Relaxed structures: Im-3m Na(110) on Fm-3m Li2O(111)

8 cells of Na(110) on 11 of Li2O(111), with [001] along [2-31]; the film is strained by +3.4% and −3.0% in the plane and −0.4% along its normal. The learned potential PET-MAD placed the film on the substrate, for up to three pairs of terminations. DFT then relaxed up to 6 Å on each side of the interface, with the rest of the substrate held and the rest of the film rigid, and the same atoms of each slab alone.

The interface (Li154Na32O77), relaxed in r2SCAN+rVV10:
263
Lattice="-1.6139 8.3859 0 -11.2971 -2.7953 0 0 0 43.2" pbc="T T F"
Li -11.295 -0.934 7.442
Li -8.067 -0.934 7.442
Li -4.84 -0.934 7.442
Li -9.681 1.861 7.442
Li -6.454 1.861 7.442
Li -3.226 1.861 7.442
Li -11.295 4.657 7.442
Li -8.067 4.657 7.442
Li -4.84 4.657 7.442
Li -1.612 4.657 7.442
Li -3.226 7.452 7.442
O -9.681 -0.001 8.07
O -6.453 -0.001 8.07
O -3.225 -0.001 8.07
O -11.295 2.794 8.07
O -8.067 2.794 8.07
O -4.839 2.794 8.07
O -1.611 2.794 8.07
O -12.908 5.589 8.07
O -9.681 5.589 8.07
O -6.453 5.589 8.07
O -3.225 5.589 8.07
Li -9.679 -1.863 8.728
Li -11.293 0.932 8.728
Li -8.065 0.932 8.728
Li -4.837 0.932 8.728
Li -1.61 0.932 8.728
Li -9.679 3.727 8.728
Li -6.451 3.727 8.728
Li -3.223 3.727 8.728
Li -8.065 6.523 8.728
Li -4.837 6.522 8.728
Li -1.61 6.523 8.728
Li -9.683 -0.002 10.04
Li -6.455 -0.002 10.04
Li -3.227 -0.002 10.04
Li -11.297 2.793 10.04
Li -8.069 2.793 10.04
Li -4.841 2.793 10.04
Li -1.613 2.793 10.04
Li -9.683 5.588 10.04
Li -6.455 5.588 10.04
Li -3.227 5.588 10.04
Li -1.613 8.383 10.04
O -9.678 -1.864 10.697
O -11.292 0.931 10.697
O -8.065 0.931 10.697
O -4.837 0.931 10.697
O -1.609 0.931 10.697
O -9.678 3.727 10.697
O -6.451 3.727 10.697
O -3.223 3.727 10.697
O -8.065 6.522 10.697
O -4.837 6.522 10.697
O -1.609 6.522 10.697
Li -11.296 -0.934 11.344
Li -8.068 -0.934 11.344
Li -4.84 -0.934 11.344
Li -9.682 1.862 11.344
Li -6.454 1.862 11.344
Li -3.227 1.862 11.344
Li -11.296 4.657 11.344
Li -8.068 4.657 11.344
Li -4.84 4.657 11.344
Li -1.613 4.657 11.344
Li -3.227 7.452 11.344
Li -9.683 -1.863 12.649
Li -11.297 0.932 12.649
Li -8.069 0.932 12.649
Li -4.842 0.932 12.649
Li -1.614 0.932 12.649
Li -9.683 3.727 12.649
Li -6.455 3.727 12.649
Li -3.228 3.727 12.649
Li -8.069 6.522 12.649
Li -4.842 6.522 12.649
Li -1.614 6.522 12.649
O -11.297 -0.932 13.308
O -8.069 -0.932 13.308
O -4.842 -0.932 13.308
O -9.683 1.864 13.308
O -6.455 1.864 13.308
O -3.228 1.864 13.308
O -11.297 4.659 13.308
O -8.069 4.659 13.308
O -4.842 4.659 13.308
O -1.614 4.659 13.308
O -3.228 7.454 13.308
Li -9.683 0 13.967
Li -6.455 0 13.967
Li -3.228 0 13.967
Li 0 0 13.967
Li -11.297 2.795 13.967
Li -8.069 2.795 13.967
Li -4.842 2.795 13.967
Li -1.614 2.795 13.967
Li -9.683 5.591 13.967
Li -6.455 5.591 13.967
Li -3.228 5.591 13.967
Li -11.297 -0.932 15.285
Li -8.069 -0.932 15.285
Li -4.842 -0.932 15.285
Li -9.683 1.864 15.285
Li -6.455 1.864 15.285
Li -3.228 1.864 15.285
Li -11.297 4.659 15.285
Li -8.069 4.659 15.285
Li -4.842 4.659 15.285
Li -1.614 4.659 15.285
Li -3.228 7.454 15.285
O -9.683 0 15.943
O -6.455 0 15.943
O -3.228 0 15.943
O 0 0 15.943
O -11.297 2.795 15.943
O -8.069 2.795 15.943
O -4.842 2.795 15.943
O -1.614 2.795 15.943
O -9.683 5.591 15.943
O -6.455 5.591 15.943
O -3.228 5.591 15.943
Li -9.683 -1.863 16.602
Li -11.297 0.932 16.602
Li -8.069 0.932 16.602
Li -4.842 0.932 16.602
Li -1.614 0.932 16.602
Li -9.683 3.727 16.602
Li -6.455 3.727 16.602
Li -3.228 3.727 16.602
Li -8.069 6.522 16.602
Li -4.842 6.522 16.602
Li -1.614 6.522 16.602
Li -9.683 0 17.92
Li -6.455 0 17.92
Li -3.228 0 17.92
Li 0 0 17.92
Li -11.297 2.795 17.92
Li -8.069 2.795 17.92
Li -4.842 2.795 17.92
Li -1.614 2.795 17.92
Li -9.683 5.591 17.92
Li -6.455 5.591 17.92
Li -3.228 5.591 17.92
O -9.683 -1.863 18.579
O -11.297 0.932 18.579
O -8.069 0.932 18.579
O -4.842 0.932 18.579
O -1.614 0.932 18.579
O -9.683 3.727 18.579
O -6.455 3.727 18.579
O -3.228 3.727 18.579
O -8.069 6.522 18.579
O -4.842 6.522 18.579
O -1.614 6.522 18.579
Li -11.297 -0.932 19.238
Li -8.069 -0.932 19.238
Li -4.842 -0.932 19.238
Li -9.683 1.864 19.238
Li -6.455 1.864 19.238
Li -3.228 1.864 19.238
Li -11.297 4.659 19.238
Li -8.069 4.659 19.238
Li -4.842 4.659 19.238
Li -1.614 4.659 19.238
Li -3.228 7.454 19.238
Li -9.687 -1.865 20.548
Li -11.3 0.931 20.548
Li -8.07 0.933 20.544
Li -9.686 3.729 20.545
Li -6.453 3.729 20.546
Li -8.069 6.524 20.547
Li -4.839 0.932 20.55
Li -1.615 0.929 20.552
Li -3.227 3.727 20.553
Li -4.84 6.523 20.551
Li -1.617 6.521 20.552
O -11.3 -0.935 21.212
O -8.072 -0.929 21.196
O -4.836 -0.929 21.212
O -9.684 1.864 21.199
O -6.455 1.867 21.197
O -3.224 1.858 21.217
O -11.302 4.658 21.202
O -8.068 4.663 21.199
O -4.841 4.66 21.208
O -1.616 4.654 21.211
O -3.231 7.453 21.221
Li -8.07 2.803 21.847
Li -9.686 0.002 21.853
Li -6.455 0.005 21.854
Li -3.225 -0.003 21.873
Li -11.297 2.793 21.856
Li -4.84 2.794 21.861
Li -1.611 2.789 21.867
Li -9.685 5.595 21.852
Li -6.454 5.595 21.859
Li -3.23 5.586 21.87
Li -1.62 8.381 21.868
Li -11.288 -0.932 23.192
Li -8.079 -0.919 23.162
Li -4.845 -0.93 23.191
Li -9.672 1.87 23.168
Li -6.47 1.877 23.163
Li -3.225 1.855 23.199
Li -1.609 4.644 23.186
Li -11.3 4.655 23.173
Li -8.066 4.667 23.17
Li -4.849 4.653 23.186
Li -3.229 7.444 23.213
O -9.677 -0.002 23.833
O -6.465 0.013 23.814
O -11.286 2.795 23.825
O -8.071 2.805 23.822
O -4.851 2.794 23.83
O -9.685 5.601 23.81
O -6.467 5.599 23.845
O -3.232 0.003 23.896
O -1.6 2.792 23.861
O -3.235 5.572 23.854
O -1.611 8.369 23.856
Li -9.674 3.753 24.443
Li -8.097 6.549 24.443
Li -9.677 -1.879 24.468
Li -11.26 0.949 24.467
Li -8.072 0.944 24.474
Li -4.88 0.946 24.452
Li -1.587 0.934 24.497
Li -6.468 3.736 24.486
Li -3.232 3.702 24.473
Li -4.856 6.507 24.498
Li -1.604 6.482 24.474
Na -3.371 0.183 27.183
Na -1.034 2.981 27.391
Na -3.932 4.891 27.417
Na -1.524 7.738 27.416
Na -8.8 -0.733 27.457
Na -6.383 2.012 27.48
Na -9.872 2.96 27.548
Na -7.356 5.752 27.452
Na -6.105 -0.286 30.31
Na -3.692 2.501 30.256
Na -10.146 5.326 30.333
Na -1.283 5.323 30.305
Na -0.467 1.139 30.43
Na -4.504 6.755 30.373
Na -9.339 1.103 30.48
Na -6.917 3.914 30.459
Na -8.944 -0.972 33.382
Na -3.295 0.426 33.382
Na -6.523 1.823 33.382
Na -9.751 3.221 33.382
Na -0.874 3.221 33.382
Na -4.102 4.619 33.382
Na -7.33 6.016 33.382
Na -1.681 7.414 33.382
Na -6.119 -0.269 36.324
Na -9.347 1.129 36.324
Na -0.471 1.129 36.324
Na -3.698 2.526 36.324
Na -6.926 3.924 36.324
Na -10.154 5.322 36.324
Na -1.278 5.322 36.324
Na -4.505 6.719 36.324

The strained slab of Im-3m Na(110) alone (Na32), relaxed in r2SCAN+rVV10:
32
Lattice="-1.6139 8.3859 0 -11.2971 -2.7953 0 0 0 22.4" pbc="T T F"
Na -8.967 -0.96 6.827
Na -3.307 0.427 6.83
Na -6.531 1.824 6.832
Na -9.758 3.229 6.829
Na -0.895 3.239 6.82
Na -4.129 4.63 6.823
Na -7.352 6.038 6.843
Na -1.686 7.412 6.828
Na -6.126 -0.258 9.722
Na -9.356 1.129 9.707
Na -0.491 1.133 9.702
Na -3.717 2.536 9.701
Na -6.954 3.929 9.709
Na -10.185 5.327 9.705
Na -1.28 5.313 9.706
Na -4.505 6.719 9.707
Na -8.956 -0.968 12.638
Na -3.308 0.43 12.638
Na -6.536 1.828 12.638
Na -9.763 3.225 12.638
Na -0.887 3.225 12.638
Na -4.115 4.623 12.638
Na -7.343 6.021 12.638
Na -1.694 7.418 12.638
Na -6.132 -0.265 15.58
Na -9.36 1.133 15.58
Na -0.483 1.133 15.58
Na -3.711 2.531 15.58
Na -6.939 3.928 15.58
Na -10.167 5.326 15.58
Na -1.29 5.326 15.58
Na -4.518 6.724 15.58
